Relaxed structures from a DFT study of the aqueous equilibrium [Ga(H2O)6]³⁺ + P2O7⁴⁻ ⇌ [Ga(HP2O7)(OH)(H2O)3]⁻ + 2 H2O; ligand, in any protonation state: pyrophosphate

They can include metastable forms and fragments. Learned potentials proposed many of the starting structures.

A dissolved species (1 Ga, 8 H, 11 O and 2 P atoms, charge -1, singlet), relaxed in B3LYP-D4 in a continuum of water:
22
pbc="F F F"
Ga -0.122 -0.539 0.362
O 1.329 0.706 -0.036
P 1.426 1.468 -1.389
O 1.295 0.488 -2.542
O 2.556 2.442 -1.439
O 0.042 2.39 -1.407
P -1.395 1.983 -0.803
O -1.378 2.489 0.698
O -2.45 2.656 -1.594
O -1.425 0.448 -0.752
O 1.264 -1.76 1.323
O -1.494 -2.048 0.671
O 0.323 -1.584 -1.346
O -0.723 0.337 1.945
H 1 -2.066 2.208
H 2.127 -1.324 1.436
H -1.267 -2.924 0.313
H -1.731 -2.186 1.604
H 0.734 -0.875 -1.955
H 1.002 -2.266 -1.216
H -0.003 0.443 2.585
H -1.111 1.723 1.334

A dissolved species (1 Ga, 8 H, 11 O and 2 P atoms, charge -1, singlet), relaxed in B3LYP-D4 in a continuum of water:
22
pbc="F F F"
Ga -0.125 -0.607 0.342
O 1.325 0.752 -0.054
P 1.414 1.412 -1.431
O 1.332 0.263 -2.51
O 2.534 2.346 -1.686
O 0.026 2.251 -1.608
P -1.426 1.869 -0.972
O -1.398 2.462 0.49
O -2.463 2.5 -1.818
O -1.433 0.345 -0.841
O 1.262 -1.656 1.546
O -1.552 -2.049 0.84
O 0.375 -1.671 -1.171
O -0.74 0.417 1.842
H 0.977 -1.773 2.468
H 2.119 -1.198 1.593
H -1.327 -2.957 0.576
H -1.781 -2.085 1.784
H 0.96 -0.611 -2.079
H 1.062 -2.314 -0.943
H -0.018 0.587 2.465
H -1.124 1.718 1.167

A dissolved species (1 Ga, 6 H, 10 O and 2 P atoms, charge -1, singlet), relaxed in B3LYP-D4 in a continuum of water:
19
pbc="F F F"
Ga 0.318 1.181 -0.129
O -1.323 0.294 -0.508
P -1.938 -0.983 0.096
O -1.143 -2.239 -0.477
O -3.39 -1.137 -0.11
O -1.554 -0.982 1.653
P 0.008 -0.765 2.201
O 0.326 0.687 1.751
O 0.834 -1.739 1.364
O -0.036 -0.95 3.674
O 0.577 2.962 0.164
O 0.374 1.487 -2.225
O 1.809 -0.107 -0.392
H -0.272 -2.327 -0.012
H 0.562 3.476 -0.656
H 0.108 0.716 -2.754
H 1.229 1.777 -2.588
H 1.603 -0.881 0.235
H 1.907 -0.469 -1.289

A dissolved species (1 Ga, 8 H, 11 O and 2 P atoms, charge -1, singlet), relaxed in B3LYP-D4 in a continuum of water:
22
pbc="F F F"
Ga -0.118 -0.561 0.389
O 1.29 0.839 0
P 1.366 1.502 -1.376
O 1.321 0.354 -2.457
O 2.459 2.468 -1.626
O -0.045 2.301 -1.558
P -1.488 1.876 -0.929
O -1.484 2.468 0.533
O -2.54 2.476 -1.78
O -1.45 0.352 -0.801
O 1.305 -1.489 1.646
O -1.485 -2.06 0.888
O 0.41 -1.611 -1.127
O -0.788 0.441 1.879
H 1.174 -2.445 1.77
H 2.217 -1.388 1.323
H -1.255 -2.951 0.578
H -1.689 -2.139 1.836
H 0.967 -0.53 -2.031
H 1.122 -2.228 -0.905
H -0.094 0.595 2.536
H -1.193 1.73 1.212

A dissolved species with 12 outer waters (1 Ga, 32 H, 23 O and 2 P atoms, charge -1, singlet), relaxed in B3LYP-D4 in a continuum of water:
58
pbc="F F F"
Ga -0.444 -0.596 1.008
O 0.483 0.987 0.313
P 0.097 1.77 -0.951
O 0.011 0.837 -2.153
O 0.91 3.016 -1.14
O -1.447 2.278 -0.663
P -2.533 1.554 0.28
O -2.29 2.113 1.733
O -3.882 1.932 -0.231
O -2.199 0.065 0.3
O 1.399 -1.244 1.565
O -1.246 -2.361 1.556
O -0.313 -1.491 -0.838
O -0.825 0.259 2.719
H 1.394 -1.859 2.356
H 2.001 -0.472 1.8
H -0.69 -3.137 1.256
H -1.344 -2.425 2.539
H -0.257 -0.743 -1.491
H 0.536 -1.991 -0.933
H -0.009 0.648 3.067
H -1.699 1.45 2.265
O -5.728 -0.143 -0.459
H -5.079 0.589 -0.361
H -5.182 -0.943 -0.472
O 2.404 -0.46 -2.64
H 1.553 0.034 -2.533
H 2.475 -0.661 -3.585
O -4.146 2.14 -2.97
H -4.683 1.373 -3.223
H -4.06 2.069 -1.99
O -0.133 4.292 -3.459
H 0.291 3.942 -2.646
H -0.695 3.542 -3.757
O 2.189 -2.555 -0.801
H 2.22 -2.071 0.05
H 2.409 -1.882 -1.487
O -1.226 -1.902 4.22
H -1.171 -0.978 3.846
H -1.948 -1.914 4.865
O -1.597 1.951 -4.106
H -2.493 2.005 -3.699
H -1.048 1.472 -3.442
O 2.938 0.799 2.214
H 3.067 1.465 1.485
H 3.831 0.553 2.497
O 0.279 -4.353 0.621
H 0.964 -3.936 0.064
H 0.773 -4.805 1.323
O 3.338 2.597 0.205
H 3.807 2.022 -0.446
H 2.486 2.813 -0.238
O 1.335 -2.803 3.726
H 1.31 -3.743 3.489
H 0.432 -2.599 4.059
O 4.561 0.889 -1.598
H 3.799 0.394 -1.987
H 5.073 0.22 -1.12

A dissolved species with 12 outer waters (1 Ga, 32 H, 23 O and 2 P atoms, charge -1, singlet), relaxed in B3LYP-D4 in a continuum of water:
58
pbc="F F F"
Ga 0.583 -0.851 0.332
O 2.03 0.275 -0.456
P 1.898 0.927 -1.828
O 1.407 -0.162 -2.85
O 3.11 1.639 -2.327
O 0.691 1.986 -1.713
P -0.524 1.929 -0.594
O 0.001 2.559 0.672
O -1.682 2.613 -1.27
O -0.779 0.408 -0.389
O 2.071 -2.04 1.05
O -0.679 -1.98 1.377
O 0.437 -1.9 -1.292
O 0.789 0.392 1.956
H 1.912 -2.378 1.945
H 3.002 -1.631 1.051
H -1.128 -2.734 0.881
H -1.401 -1.552 1.91
H 0.98 -0.961 -2.328
H 1.008 -2.681 -1.254
H 0.235 0.22 2.775
H 0.519 1.3 1.618
O -1.898 -2.82 -2.297
H -1.055 -2.395 -1.993
H -2.561 -2.091 -2.365
O -3.807 -0.828 -2.398
H -3.797 -0.593 -1.443
H -3.403 -0.043 -2.839
O 4.448 -0.966 1.162
H 4.203 -0.245 1.791
H 4.727 -0.499 0.339
O -1.941 -3.937 0.146
H -2.054 -3.585 -0.781
H -2.837 -4.01 0.507
O 3.898 3.933 -0.975
H 3.622 3.13 -1.472
H 4.578 4.341 -1.53
O -4.1 2.607 -0.04
H -4.775 2.744 -0.722
H -3.233 2.7 -0.513
O -2.789 -0.927 2.704
H -3.396 -1.617 3.01
H -3.172 -0.562 1.858
O 3.395 0.958 2.815
H 3.444 0.766 3.764
H 2.466 0.756 2.561
O -2.578 1.386 -3.525
H -2.254 1.874 -2.725
H -3.185 2 -3.965
O -3.417 -0.046 0.273
H -3.778 0.872 0.228
H -2.464 0.066 0.04
O 5.326 0.408 -1.11
H 5.913 1.114 -0.798
H 4.588 0.877 -1.561
O -0.693 0.099 4.126
H -1.528 -0.252 3.739
H -0.377 -0.595 4.724
